Relaxed structures: Pm-3m LaPd3(111) on Fd-3m PrMg2(111)

1 cell of LaPd3(111) on 1 of PrMg2(111), with [01-1] along [10-1]; the film is strained by +3.8% and +3.8% in the plane and −3.3% along its normal. The learned potential PET-MAD placed the film on the substrate, for up to three pairs of terminations. DFT then relaxed up to 6 Å on each side of the interface, with the rest of the substrate held and the rest of the film rigid, and the same atoms of each slab alone.

The interface (5 La, 12 Mg, 15 Pd and 6 Pr atoms), relaxed in r2SCAN+rVV10:
38
Lattice="6.1441 0 0 -3.072 5.3209 0 0 0 38.4" pbc="T T F"
Pr 3.063 1.764 6.934
Mg 3.065 5.316 7.269
Pr 0.002 3.548 8.037
Mg 1.535 0.886 9.885
Mg 4.605 0.883 9.89
Mg 3.073 3.546 9.885
Pr 0 3.547 11.783
Mg 3.072 1.774 12.41
Pr 0 0 13.037
Mg 3.072 0 14.918
Mg -1.536 2.66 14.918
Mg 1.536 2.66 14.918
Pr -3.058 5.314 16.807
Mg 0.037 3.574 17.413
Pr 2.989 1.755 18.035
Mg -0.17 1.776 19.772
Mg -1.614 4.303 19.774
Mg 1.561 4.451 20.179
Pd 4.874 1.129 22.106
Pd 0.031 3.573 22.081
Pd 3.414 3.673 22.104
La 1.906 1.112 22.215
La 1.788 4.581 24.442
Pd 0.279 1.915 24.465
Pd 3.35 1.938 24.479
Pd -1.275 4.613 24.464
Pd 0.285 0.164 26.794
Pd 3.356 0.163 26.796
La -1.253 2.823 26.796
Pd 1.819 2.821 26.794
Pd 4.893 0.984 29.109
La 1.818 1.052 29.125
Pd 3.295 3.747 29.111
Pd 0.348 3.752 29.108
Pd 0.235 1.973 31.339
Pd 3.402 1.966 31.339
Pd -1.248 4.553 31.337
La 1.821 4.608 31.508

The slab of Fd-3m PrMg2(111) alone (12 Mg and 6 Pr atoms), relaxed in r2SCAN+rVV10:
18
Lattice="6.1441 0 0 -3.072 5.3209 0 0 0 26.88" pbc="T T F"
Pr 3.063 1.764 6.966
Mg 3.065 5.316 7.301
Pr 0.002 3.548 8.069
Mg 1.535 0.886 9.917
Mg 4.605 0.883 9.922
Mg 3.073 3.546 9.917
Pr 0 3.547 11.814
Mg 3.072 1.774 12.441
Pr 0 0 13.069
Mg 3.072 0 14.95
Mg -1.536 2.66 14.95
Mg 1.536 2.66 14.95
Pr -3.052 5.311 16.977
Mg -0.005 3.552 17.453
Pr 3.042 1.793 18.017
Mg -0.012 1.795 19.936
Mg -1.53 4.433 19.933
Mg 1.513 4.436 19.935

The strained slab of Pm-3m LaPd3(111) alone (5 La and 15 Pd atoms), relaxed in r2SCAN+rVV10:
20
Lattice="6.1441 0 0 -3.072 5.3209 0 0 0 23.04" pbc="T T F"
La 1.815 1.059 6.781
Pd 4.889 1.14 6.99
Pd 0.207 3.672 6.991
Pd 3.433 3.669 6.995
Pd 0.335 1.909 9.203
Pd 3.297 1.901 9.201
La 1.822 4.598 9.187
Pd -1.248 4.67 9.201
Pd 0.286 0.165 11.52
Pd 3.356 0.165 11.521
La -1.252 2.825 11.521
Pd 1.82 2.823 11.52
Pd 4.893 0.985 13.835
Pd 3.295 3.748 13.837
Pd 0.349 3.754 13.834
La 1.818 1.054 13.851
Pd 0.236 1.975 16.064
Pd 3.402 1.968 16.065
Pd -1.248 4.555 16.062
La 1.821 4.609 16.233

The interface (5 La, 12 Mg, 15 Pd and 6 Pr atoms), relaxed in r2SCAN+rVV10:
38
Lattice="6.1441 0 0 -3.072 5.3209 0 0 0 38.4" pbc="T T F"
Mg 1.529 0.885 6.963
Mg 4.587 0.884 6.961
Mg 3.06 3.533 6.966
Pr -0.014 3.541 8.773
Mg 3.067 1.768 9.428
Pr 6.138 0.003 9.974
Mg 3.072 0 11.918
Mg -1.536 2.66 11.918
Mg 1.536 2.66 11.918
Pr 0 0 13.799
Mg 0 3.547 14.426
Pr 3.088 1.764 15.014
Mg 0.003 1.747 16.936
Mg -1.553 4.447 16.929
Mg 1.564 4.45 16.934
Pr 3.065 1.781 18.581
Mg 0.013 0.001 19.793
Pr 0.028 3.542 19.995
Pd 0.038 1.595 22.116
Pd -1.654 4.517 22.114
Pd 1.72 4.511 22.116
La 3.108 1.767 22.216
Pd 1.589 0.889 24.476
Pd 4.627 0.891 24.475
La 0.038 3.54 24.474
Pd 3.109 3.523 24.476
Pd -1.506 2.658 26.806
Pd 1.568 2.656 26.804
La -3.042 5.318 26.805
Pd 0.03 5.32 26.804
Pd 0.026 1.848 29.118
La 3.099 1.77 29.135
Pd -1.449 4.399 29.119
Pd 1.504 4.397 29.121
Pd 1.51 0.861 31.349
Pd 4.678 0.866 31.347
Pd 3.1 3.599 31.349
La 0.021 3.551 31.518

The slab of Fd-3m PrMg2(111) alone (12 Mg and 6 Pr atoms), relaxed in r2SCAN+rVV10:
18
Lattice="6.1441 0 0 -3.072 5.3209 0 0 0 26.88" pbc="T T F"
Mg 1.529 0.885 6.972
Mg 4.587 0.884 6.97
Mg 3.06 3.533 6.975
Pr -0.014 3.541 8.783
Mg 3.067 1.768 9.437
Pr 6.138 0.003 9.984
Mg 3.072 0 11.927
Mg -1.536 2.66 11.927
Mg 1.536 2.66 11.927
Pr 0 0 13.808
Mg 0 3.547 14.435
Pr 3.094 1.76 15.038
Mg -0.01 1.774 16.963
Mg -1.539 4.435 16.958
Mg 1.531 4.443 16.964
Pr 3.014 1.804 18.789
Mg -3.06 5.317 19.563
Pr 0.056 3.522 19.893
